Relaxed structures from a DFT study of interstitial H near the interface of amorphous HfO2 on amorphous In3GaZn2O8

They can include metastable forms and reference structures, such as a clean host or a free molecule. Learned potentials proposed many of the starting structures, and made any amorphous part.

A periodic cell (Ga10HHf40In30O160Zn20, charge +1), relaxed in r2SCAN:
261
Lattice="11 0 0 0 11 0 0 0 26.6804" pbc="T T T"
O 4.345 5.729 0.329
In 1.724 9.248 0.275
O 5.072 10.99 0.518
Ga 0.839 4.071 0.744
O 3.473 8.25 0.731
O 10.512 5.384 0.909
In 9.627 1.82 0.951
Zn 5.065 1.863 1.069
O 0.406 7.774 1.13
O 6.993 5.288 1.433
Zn 6.908 7.385 1.432
O 7.428 9.635 1.484
O 8.857 7.328 1.597
In 9.629 9.375 1.801
O 0.578 2.603 1.913
O 0.715 10.19 1.93
In 1.872 0.939 2.014
O 1.939 5.029 1.998
In 4.859 9.49 1.965
In 3.66 6.486 2.11
Zn 7.224 0.397 2.271
In 8.88 5.247 2.324
O 3.566 2.149 2.405
Ga 0.734 6.442 2.407
O 9.243 0.391 2.482
O 6.405 2.246 2.517
Zn 5.924 4.097 2.464
O 9.132 3.182 2.752
O 5.384 7.592 2.77
O 3.136 10.396 2.962
Zn 3.018 3.778 3.3
O 2.122 7.31 3.308
O 4.591 4.999 3.476
O 5.799 10.683 3.547
O 10.517 5.878 3.667
Zn 4.281 0.866 3.801
In 1.57 9.22 3.751
Zn 7.756 2.392 3.95
O 10.288 9.064 3.903
In 10.98 3.395 3.963
O 0.698 1.276 4.244
O 7.895 5.603 4.225
In 9.971 0.107 4.516
In 5.771 6.553 4.658
In 9.247 7.35 4.664
O 1.855 3.863 4.825
O 8.027 0.654 4.939
O 7.286 8.059 4.902
In 6.648 9.915 5.324
O 3.523 1.356 5.454
O 9.79 3.636 5.64
O 7.055 3.056 5.653
O 3.865 6.867 5.744
Ga 8.082 4.619 5.829
O 1.883 9.172 5.821
In 1.555 1.3 6.199
In 2.612 5.226 6.213
O 6.304 5.444 6.336
O 4.754 9.688 6.362
O 10.72 0.056 6.518
O 9.898 7.945 6.542
Ga 3.402 8.416 6.606
Zn 5.487 3.544 6.822
Ga 4.258 0.409 6.86
In 7.638 1.405 6.939
Zn 0.318 9.177 6.965
O 7.481 10.333 7.203
O 5.577 1.541 7.41
O 8.796 5.323 7.424
O 1.006 5.535 7.449
O 3.803 4.146 7.48
In 10.548 3.986 7.661
O 2.723 0.364 7.851
O 0.849 2.299 7.927
Ga 9.124 7.071 7.916
O 9.076 2.291 8.085
Zn 6.452 6 8.132
O 2.974 8.072 8.421
In 10.335 0.558 8.558
O 7.527 7.556 8.737
O 6.358 4.015 8.768
O 0.535 9.723 8.871
Zn 1.399 6.668 8.974
In 7.031 9.678 9.092
O 10.38 6.998 9.267
Zn 5.423 1.298 9.414
Zn 2.123 2.025 9.363
In 4.352 4.421 9.508
In 2.648 9.935 9.453
O 4.932 10.377 9.592
O 7.288 1.119 9.726
In 8.017 3.288 9.749
O 5.326 6.365 9.739
O 9.079 9.989 9.722
O 10.03 4.209 9.794
O 4.003 2.433 9.913
O 2.691 5.602 10.18
Ga 10.521 8.755 10.26
O 10.428 1.178 10.519
In 3.733 7.354 10.63
O 2.282 0.506 10.738
O 1.292 7.85 10.73
Ga 9.781 5.884 10.762
In 6.977 7.038 11.007
O 7.985 5.227 11.142
O 6.6 9.072 11.137
O 1.658 2.993 11.162
In 8.552 0.488 11.266
O 9.133 7.628 11.323
O 3.471 9.157 11.549
In 10.621 3.003 11.59
Ga 5.109 10.117 11.568
O 8.474 2.632 11.779
Zn 0.751 0.342 11.863
In 3.545 1.92 11.948
In 2.022 4.826 12.056
O 10.817 9.639 12.058
O 5.43 0.891 12.229
O 4.056 4.042 12.164
O 10.845 5.215 12.165
O 5.205 6.87 12.436
Zn 8.213 4.185 12.847
In 1.379 8.302 12.775
In 9.114 8.716 13.107
O 8.06 10.611 13.06
O 10.805 1.483 13.155
Ga 4.781 5.276 13.234
O 2.356 6.466 13.397
O 2.606 0.981 13.578
O 5.176 9.855 13.638
O 6.529 4.657 13.781
O 1.218 3.888 13.926
O 10.693 7.515 13.901
Zn 5.819 8.054 13.942
O 7.653 7.516 13.989
H 6.92 5.505 14.081
Hf 6.347 0.425 14.194
O 9.247 4.596 14.401
Hf 0.059 5.602 14.384
Zn 3.366 10.355 14.354
Zn 9.772 0.71 14.706
Hf 1.177 2.028 14.691
O 2.233 8.769 14.684
O 5.26 2.044 15.029
O 4.304 5.311 15.018
O 8.046 0.501 15.389
Hf 3.09 7.004 15.408
O 0.462 10.936 15.381
Zn 8.347 6.799 15.619
O 10.438 2.423 15.688
O 4.878 7.991 15.656
Hf 5.771 3.948 15.834
O 1.503 5.846 15.932
O 5.784 10.797 16.12
O 2.482 2.426 16.209
O 10.019 5.978 16.246
O 3.086 10.762 16.295
O 7.473 2.875 16.361
Hf 9.271 3.893 16.425
O 6.921 5.516 16.372
Hf 1.339 9.755 16.686
Hf 4.311 1.255 16.813
O 7.638 8.014 17.016
Hf 5.783 8.97 17.185
Hf 7.779 0.978 17.322
O 2.475 7.859 17.297
O 4.654 3.478 17.357
O 10.775 8.318 17.382
O 0.112 4.132 17.612
Hf 0.627 6.449 17.7
O 9.466 10.731 17.658
Hf 1.99 3.35 17.907
O 8.617 4.696 18.198
O 5.92 1.32 18.274
O 9.214 2.122 18.254
Hf 9.022 8.858 18.342
Hf 7.065 6.053 18.356
O 5.3 7.419 18.412
O 4.478 9.925 18.517
O 7.2 10.078 18.496
O 1.272 10.697 18.474
O 3.354 1.906 18.645
O 2.175 5.191 18.745
O 0.885 2.159 19.124
Hf 10.469 0.596 19.239
O 5.978 4.836 19.348
Hf 10.027 3.71 19.445
Hf 3.597 8.172 19.386
Hf 5.231 3.018 19.459
O 10.663 5.892 19.518
O 8.333 7.229 19.485
O 1.475 7.733 19.741
O 10.001 9.523 19.998
Hf 5.888 10.719 20.033
Hf 2.491 0.697 20.077
O 6.821 2.441 20.498
O 4.507 1.061 20.711
O 9.809 1.968 20.712
O 8.681 4.534 20.723
Hf 1.516 5.794 20.663
O 3.62 6.601 20.666
O 2.706 9.729 20.729
O 5.072 9.055 20.901
O 0.628 0.207 21.005
O 0.466 4.012 21.048
O 4.279 3.705 21.141
Hf 9.281 6.371 21.151
Hf 0.693 9.095 21.198
O 7.319 10.661 21.382
O 2.292 1.942 21.71
O 0.093 6.997 21.889
Hf 7.487 3.484 21.998
Hf 0.308 2.157 22.09
O 8.015 7.628 22.097
Hf 4.395 5.506 22.225
O 6.408 5.202 22.392
O 2.256 5.647 22.547
Hf 3.901 9.14 22.596
Hf 4.141 2.156 22.655
Hf 8.195 9.542 22.676
O 1.957 8.575 22.82
O 10.212 9.411 22.796
O 4.191 0.038 23.111
O 8.859 5.376 23.085
O 6.185 2.36 23.25
O 8.894 2.618 23.28
O 4.803 7.375 23.275
O 4.03 4.057 23.624
O 0.598 0.675 23.73
O 0.438 3.253 23.821
Hf 7.258 6.59 23.811
Hf 1.349 6.878 23.839
O 7.27 8.652 24.276
O 8.613 10.928 24.262
Hf 9.726 4.205 24.546
O 3.211 1.836 24.559
Hf 7.516 1.708 24.688
Hf 10.505 10.248 24.697
O 6.13 0.189 24.926
O 10.93 5.91 24.907
O 3.745 9.198 24.858
O 5.754 5.791 25
O 2.802 6.307 25.059
O 0.586 8.503 25.246
Hf 4.124 0.118 25.265
Hf 1.175 1.888 25.276
O 8.048 3.509 25.5
O 8.401 6.263 25.502
Hf 3.865 4.305 25.597
Hf 4.486 7.379 25.597
Hf 7.278 9.888 26.088
O 10.848 0.555 26.213
O 10.6 3.114 26.199
O 9.288 9.143 26.223
O 5.301 3.129 26.337
O 2.172 3.506 26.284
Zn 6.76 4.686 26.306
Hf 10.03 7.109 26.357
O 2.389 0.306 26.518
O 6.04 8.282 26.571
O 7.922 0.957 26.652

A periodic cell (Ga10HHf40In30O160Zn20, charge +1), relaxed in r2SCAN:
261
Lattice="11 0 0 0 11 0 0 0 26.6804" pbc="T T T"
O 4.343 5.72 0.334
In 1.723 9.244 0.278
O 5.065 10.99 0.524
Ga 0.839 4.067 0.748
O 3.469 8.243 0.737
In 9.627 1.818 0.95
O 10.515 5.383 0.92
Zn 5.049 1.864 1.066
O 0.401 7.773 1.138
O 6.986 5.284 1.435
Zn 6.905 7.381 1.431
O 7.429 9.626 1.482
O 8.854 7.322 1.603
In 9.626 9.372 1.804
O 0.568 2.603 1.917
O 0.712 10.19 1.935
In 1.866 0.941 2.018
O 1.933 5.018 2.017
In 4.854 9.486 1.966
In 3.652 6.48 2.11
Zn 7.219 0.4 2.24
In 8.872 5.246 2.326
O 3.554 2.157 2.402
Ga 0.728 6.437 2.411
O 9.238 0.39 2.482
O 6.387 2.243 2.52
Zn 5.908 4.096 2.458
O 9.121 3.182 2.758
O 5.379 7.588 2.772
O 3.136 10.399 2.966
Zn 3.009 3.773 3.328
O 2.118 7.305 3.312
O 4.581 4.996 3.482
O 5.806 10.681 3.538
O 10.515 5.869 3.677
In 1.568 9.218 3.746
Zn 4.295 0.874 3.784
Zn 7.74 2.384 3.946
O 10.282 9.066 3.909
In 10.965 3.411 3.964
O 0.695 1.29 4.237
O 7.891 5.611 4.225
In 9.974 0.116 4.513
In 5.763 6.553 4.654
In 9.242 7.352 4.671
O 8.028 0.657 4.944
O 1.844 3.843 4.864
O 7.278 8.055 4.925
In 6.652 9.921 5.32
O 3.537 1.402 5.427
O 9.777 3.637 5.65
O 7.045 3.055 5.652
Ga 8.07 4.619 5.823
O 3.861 6.869 5.754
O 1.874 9.165 5.813
In 1.559 1.379 6.181
In 2.603 5.233 6.237
O 6.285 5.431 6.324
O 4.745 9.71 6.341
O 10.723 0.093 6.516
O 9.889 7.965 6.551
Ga 3.402 8.431 6.588
Ga 4.254 0.436 6.826
Zn 5.471 3.544 6.832
In 7.641 1.416 6.937
Zn 0.308 9.208 6.949
O 7.478 10.345 7.207
O 5.577 1.547 7.413
O 8.774 5.347 7.416
O 0.97 5.554 7.439
O 3.796 4.158 7.505
In 10.515 4.003 7.674
O 2.713 0.403 7.805
O 0.84 2.334 7.933
Ga 9.103 7.091 7.916
O 9.057 2.309 8.108
Zn 6.428 6.005 8.107
O 2.975 8.109 8.41
In 10.346 0.59 8.558
O 7.499 7.576 8.727
O 6.353 4.033 8.793
O 0.538 9.745 8.856
Zn 1.322 6.632 8.995
In 7.036 9.731 9.107
O 10.325 7.024 9.299
Zn 5.409 1.292 9.411
Zn 2.098 2.07 9.383
In 2.646 9.995 9.4
In 4.345 4.418 9.549
O 4.891 10.375 9.602
O 7.272 1.095 9.737
O 5.289 6.383 9.701
O 9.094 10.004 9.739
In 8.005 3.309 9.78
O 10 4.249 9.81
O 3.992 2.422 9.897
O 2.657 5.602 10.153
Ga 10.54 8.78 10.246
O 10.444 1.215 10.516
In 3.67 7.399 10.482
O 2.3 0.516 10.73
O 1.29 7.844 10.705
Ga 9.748 5.904 10.816
In 6.953 7.063 10.911
O 6.587 9.092 11.125
O 1.65 3.007 11.181
O 7.958 5.259 11.218
In 8.572 0.524 11.273
O 9.099 7.651 11.384
In 10.613 3.044 11.626
O 3.478 9.101 11.598
Ga 5.09 10.11 11.58
O 8.487 2.651 11.78
Zn 0.779 0.391 11.865
In 3.564 1.94 11.948
O 10.888 9.661 12.023
O 4.056 4.081 12.067
In 2.048 4.849 12.067
O 5.419 0.877 12.238
O 10.86 5.243 12.174
O 5.357 6.783 12.461
In 1.43 8.322 12.761
Zn 8.1 4.15 12.941
In 9.217 8.819 13.101
O 8.088 10.599 13.053
O 10.792 1.484 13.159
Ga 4.997 5.132 13.204
O 2.227 6.455 13.447
H 7.75 6.739 13.462
O 2.597 0.978 13.555
O 5.196 9.843 13.654
O 6.425 4.168 13.79
O 1.21 3.885 13.928
O 10.684 7.57 13.924
Zn 5.692 8.001 13.924
O 7.684 7.519 14.035
Hf 6.338 0.431 14.225
O 9.257 4.653 14.41
Hf 0.098 5.638 14.385
Zn 3.371 10.369 14.363
Zn 9.784 0.707 14.727
Hf 1.185 2.028 14.69
O 2.275 8.757 14.681
O 4.327 5.322 14.949
O 5.209 1.958 15.073
O 8.052 0.481 15.383
Hf 3.107 6.958 15.395
O 0.472 10.912 15.371
O 10.439 2.407 15.684
Zn 8.358 6.707 15.725
O 4.894 7.968 15.673
Hf 5.822 3.939 15.76
O 1.532 5.819 15.961
O 5.815 10.766 16.145
O 2.463 2.403 16.221
O 10.068 5.973 16.265
O 3.098 10.75 16.298
O 7.501 2.855 16.356
Hf 9.297 3.882 16.422
O 6.902 5.517 16.403
Hf 1.36 9.741 16.685
Hf 4.326 1.245 16.834
O 7.662 8.037 16.977
Hf 5.796 8.957 17.197
Hf 7.786 0.965 17.324
O 4.671 3.437 17.336
O 2.494 7.842 17.306
O 10.794 8.312 17.391
O 0.12 4.107 17.623
Hf 0.657 6.451 17.722
O 9.47 10.719 17.657
Hf 2.002 3.339 17.914
O 8.619 4.678 18.192
O 5.934 1.296 18.29
O 9.222 2.104 18.263
Hf 9.033 8.845 18.342
Hf 7.047 6.022 18.387
O 5.317 7.403 18.43
O 4.485 9.911 18.527
O 7.211 10.053 18.517
O 1.279 10.684 18.475
O 3.355 1.903 18.668
O 2.185 5.178 18.763
O 0.891 2.144 19.135
Hf 10.475 0.583 19.241
Hf 5.223 2.999 19.446
Hf 10.029 3.697 19.447
O 5.97 4.821 19.39
Hf 3.6 8.16 19.385
O 10.666 5.88 19.523
O 8.332 7.215 19.477
O 1.475 7.715 19.739
O 10.005 9.508 20.001
Hf 5.899 10.711 20.043
Hf 2.492 0.683 20.084
O 6.816 2.42 20.497
O 4.507 1.046 20.719
O 9.809 1.955 20.717
O 8.678 4.526 20.723
Hf 1.518 5.778 20.672
O 3.62 6.596 20.675
O 2.708 9.71 20.731
O 5.08 9.047 20.912
O 0.63 0.191 21.011
O 4.276 3.688 21.144
O 0.464 4.001 21.056
Hf 9.284 6.361 21.151
Hf 0.696 9.081 21.2
O 7.325 10.661 21.397
O 2.291 1.928 21.718
O 0.095 6.986 21.894
Hf 7.483 3.464 21.989
Hf 0.308 2.144 22.092
O 8.013 7.618 22.094
Hf 4.401 5.489 22.22
O 6.412 5.187 22.398
O 2.26 5.634 22.555
Hf 3.903 9.127 22.597
Hf 4.141 2.145 22.655
Hf 8.198 9.53 22.679
O 1.958 8.564 22.825
O 10.214 9.401 22.802
O 4.189 0.026 23.117
O 8.868 5.375 23.087
O 6.185 2.348 23.253
O 8.89 2.61 23.28
O 4.804 7.362 23.282
O 4.033 4.047 23.626
O 0.599 0.666 23.735
O 0.436 3.243 23.823
Hf 7.26 6.578 23.81
Hf 1.351 6.868 23.842
O 7.273 8.639 24.28
O 8.611 10.917 24.271
Hf 9.725 4.197 24.545
O 3.21 1.829 24.565
Hf 7.513 1.701 24.69
Hf 10.506 10.24 24.7
O 6.128 0.178 24.932
O 10.932 5.901 24.914
O 3.743 9.188 24.863
O 5.758 5.784 25.005
O 2.801 6.297 25.066
Hf 4.122 0.109 25.266
Hf 1.175 1.882 25.279
O 0.586 8.495 25.251
O 8.051 3.498 25.505
O 8.402 6.254 25.507
Hf 3.863 4.298 25.597
Hf 4.486 7.369 25.596
Hf 7.281 9.877 26.085
O 10.844 0.552 26.216
O 10.601 3.114 26.202
O 9.29 9.135 26.227
O 5.304 3.125 26.336
O 2.173 3.5 26.29
Zn 6.763 4.678 26.307
Hf 10.031 7.102 26.359
O 2.385 0.299 26.521
O 6.035 8.28 26.573
O 7.916 0.951 26.663

A periodic cell (Ga10HHf40In30O160Zn20, charge +1), relaxed in r2SCAN:
261
Lattice="11 0 0 0 11 0 0 0 26.6804" pbc="T T T"
O 4.336 5.715 0.335
In 1.721 9.24 0.268
O 5.056 10.996 0.522
Ga 0.84 4.069 0.745
O 3.463 8.24 0.737
In 9.624 1.823 0.944
O 10.514 5.384 0.918
Zn 5.041 1.871 1.054
O 0.397 7.775 1.138
O 6.977 5.29 1.43
Zn 6.902 7.386 1.427
O 7.427 9.621 1.473
O 8.852 7.322 1.609
In 9.618 9.377 1.794
O 0.562 2.607 1.913
O 0.706 10.196 1.919
In 1.863 0.945 2.002
O 1.928 5.017 2.021
In 4.849 9.487 1.957
In 3.645 6.48 2.111
Zn 7.213 0.414 2.197
In 8.863 5.246 2.317
O 3.545 2.166 2.383
Ga 0.72 6.436 2.407
O 9.23 0.395 2.475
O 6.374 2.254 2.514
Zn 5.895 4.106 2.452
O 9.111 3.186 2.746
O 5.373 7.59 2.767
O 3.133 10.407 2.956
Zn 3.003 3.768 3.329
O 2.107 7.307 3.312
O 4.571 4.998 3.487
O 5.809 10.693 3.512
O 10.506 5.863 3.673
In 1.554 9.226 3.717
Zn 4.3 0.885 3.759
Zn 7.728 2.392 3.936
O 10.273 9.075 3.897
In 10.956 3.42 3.95
O 0.688 1.297 4.224
O 7.876 5.616 4.22
In 9.967 0.126 4.504
In 5.764 6.561 4.647
In 9.236 7.359 4.649
O 8.023 0.675 4.939
O 1.835 3.837 4.867
O 7.276 8.066 4.912
In 6.658 9.936 5.292
O 3.545 1.453 5.394
O 7.021 3.071 5.643
O 9.752 3.625 5.63
O 3.857 6.888 5.724
Ga 8.051 4.629 5.818
O 1.857 9.196 5.782
In 1.557 1.411 6.155
In 2.611 5.246 6.217
O 6.276 5.46 6.339
O 4.738 9.751 6.284
O 10.715 0.107 6.507
O 9.873 7.976 6.532
Ga 3.4 8.47 6.516
Ga 4.262 0.478 6.781
Zn 5.459 3.567 6.831
In 7.631 1.431 6.926
Zn 0.296 9.217 6.931
O 7.458 10.359 7.192
O 5.571 1.573 7.418
O 8.767 5.344 7.406
O 0.94 5.551 7.371
O 3.803 4.21 7.518
In 10.501 3.994 7.642
O 2.718 0.446 7.755
O 0.833 2.341 7.923
Ga 9.076 7.096 7.885
O 9.044 2.32 8.104
Zn 6.387 6.014 8.138
O 2.986 8.174 8.334
In 10.333 0.591 8.548
O 7.471 7.588 8.702
O 6.346 4.06 8.805
O 0.536 9.752 8.841
Zn 1.225 6.532 8.979
In 7.027 9.768 9.1
O 10.299 7.022 9.262
In 2.64 10.057 9.328
Zn 5.402 1.293 9.414
Zn 2.076 2.105 9.386
In 4.353 4.42 9.581
O 4.868 10.375 9.6
O 7.265 1.087 9.722
O 9.093 10.009 9.72
In 8.015 3.335 9.771
O 10.037 4.252 9.79
O 5.283 6.402 9.831
O 3.979 2.421 9.887
O 2.62 5.572 10.085
Ga 10.536 8.781 10.24
In 3.553 7.44 10.296
O 10.449 1.212 10.507
O 2.292 0.51 10.722
O 1.288 7.811 10.654
Ga 9.766 5.899 10.803
In 7.042 7.111 10.876
O 6.586 9.104 11.119
O 1.666 3.014 11.187
O 7.978 5.261 11.175
In 8.567 0.532 11.268
O 9.148 7.665 11.346
In 10.62 3.041 11.615
O 3.507 9.021 11.608
Ga 5.071 10.092 11.582
O 8.492 2.67 11.756
Zn 0.769 0.37 11.865
In 3.553 1.93 11.934
O 4.079 4.118 12.014
In 2.055 4.878 12.049
O 10.912 9.63 12.026
O 5.405 0.875 12.216
O 10.877 5.234 12.161
In 1.498 8.297 12.725
O 5.845 6.633 12.782
Zn 8.063 4.172 12.923
O 10.803 1.494 13.147
In 9.233 8.776 13.127
O 8.107 10.639 13.051
H 6.719 6.516 13.236
Ga 4.96 5.023 13.289
O 2.527 6.504 13.328
O 2.59 0.984 13.548
O 5.169 9.878 13.655
O 6.395 4.014 13.802
O 1.244 3.908 13.917
O 10.792 7.504 13.853
O 7.774 7.705 14.114
Hf 6.349 0.451 14.223
Zn 5.95 8.227 14.159
O 9.236 4.606 14.395
Hf 0.043 5.594 14.38
Zn 3.346 10.378 14.37
Zn 9.781 0.704 14.698
Hf 1.181 2.041 14.688
O 2.266 8.754 14.686
O 4.338 5.279 15.009
O 5.192 1.926 15.101
O 8.059 0.491 15.387
Hf 3.133 6.968 15.373
O 0.473 10.921 15.37
Zn 8.343 6.733 15.632
O 10.438 2.423 15.664
O 4.892 7.973 15.724
Hf 5.837 3.897 15.802
O 1.516 5.86 15.895
O 2.457 2.378 16.225
O 5.843 10.739 16.153
O 10.038 5.958 16.25
O 3.098 10.725 16.308
O 7.497 2.824 16.396
Hf 9.277 3.879 16.427
O 6.954 5.473 16.376
Hf 1.349 9.727 16.678
Hf 4.33 1.203 16.859
O 7.638 7.957 17.065
Hf 7.794 0.936 17.332
O 4.653 3.405 17.349
O 2.489 7.831 17.309
Hf 5.806 8.952 17.255
O 10.791 8.29 17.385
O 0.134 4.106 17.605
Hf 0.658 6.427 17.692
O 9.475 10.69 17.659
Hf 2.016 3.319 17.916
O 8.633 4.666 18.208
O 5.942 1.277 18.306
O 9.238 2.083 18.259
Hf 7.077 6.026 18.359
Hf 9.04 8.817 18.354
O 5.302 7.392 18.456
O 4.482 9.92 18.546
O 7.223 10.04 18.543
O 1.282 10.666 18.476
O 3.357 1.878 18.677
O 2.188 5.174 18.744
O 0.893 2.135 19.131
Hf 10.482 0.566 19.239
O 5.983 4.808 19.344
Hf 5.231 2.997 19.447
Hf 10.046 3.681 19.443
Hf 3.585 8.152 19.379
O 10.676 5.867 19.517
O 8.344 7.192 19.502
O 1.471 7.711 19.746
O 10.005 9.494 20.01
Hf 2.498 0.665 20.091
Hf 5.91 10.718 20.068
O 6.818 2.415 20.506
O 4.51 1.043 20.734
O 9.819 1.94 20.715
O 8.7 4.499 20.733
Hf 1.521 5.771 20.66
O 3.616 6.594 20.674
O 2.713 9.697 20.739
O 5.093 9.055 20.929
O 0.636 0.179 21.012
O 4.278 3.69 21.137
O 0.477 3.988 21.051
Hf 9.29 6.341 21.154
Hf 0.698 9.069 21.205
O 7.341 10.674 21.414
O 2.294 1.92 21.718
O 0.096 6.975 21.896
Hf 7.486 3.462 21.995
Hf 0.313 2.135 22.088
O 8.025 7.608 22.103
Hf 4.398 5.488 22.217
O 6.41 5.187 22.389
O 2.258 5.626 22.549
Hf 3.905 9.123 22.598
Hf 4.141 2.144 22.654
Hf 8.204 9.521 22.681
O 1.959 8.555 22.83
O 10.218 9.395 22.808
O 4.185 0.024 23.12
O 8.857 5.359 23.093
O 6.184 2.348 23.26
O 8.887 2.599 23.287
O 4.803 7.356 23.285
O 4.032 4.046 23.621
O 0.602 0.66 23.734
O 0.436 3.238 23.819
Hf 7.256 6.573 23.809
Hf 1.348 6.858 23.835
O 7.269 8.633 24.279
O 8.609 10.909 24.279
Hf 9.726 4.188 24.544
O 3.212 1.832 24.565
Hf 7.509 1.697 24.692
Hf 10.507 10.238 24.701
O 6.127 0.173 24.931
O 10.926 5.896 24.911
O 3.74 9.184 24.867
O 5.753 5.777 25.005
O 2.798 6.288 25.062
O 0.582 8.489 25.25
Hf 4.12 0.107 25.263
Hf 1.175 1.882 25.276
O 8.056 3.49 25.515
O 8.396 6.257 25.51
Hf 3.864 4.294 25.592
Hf 4.48 7.363 25.594
Hf 7.28 9.868 26.076
O 10.838 0.556 26.213
O 10.606 3.115 26.2
O 9.29 9.131 26.225
O 5.31 3.122 26.322
O 2.175 3.496 26.291
Zn 6.764 4.676 26.303
Hf 10.031 7.099 26.355
O 2.378 0.297 26.513
O 6.027 8.278 26.569
O 7.907 0.947 26.671
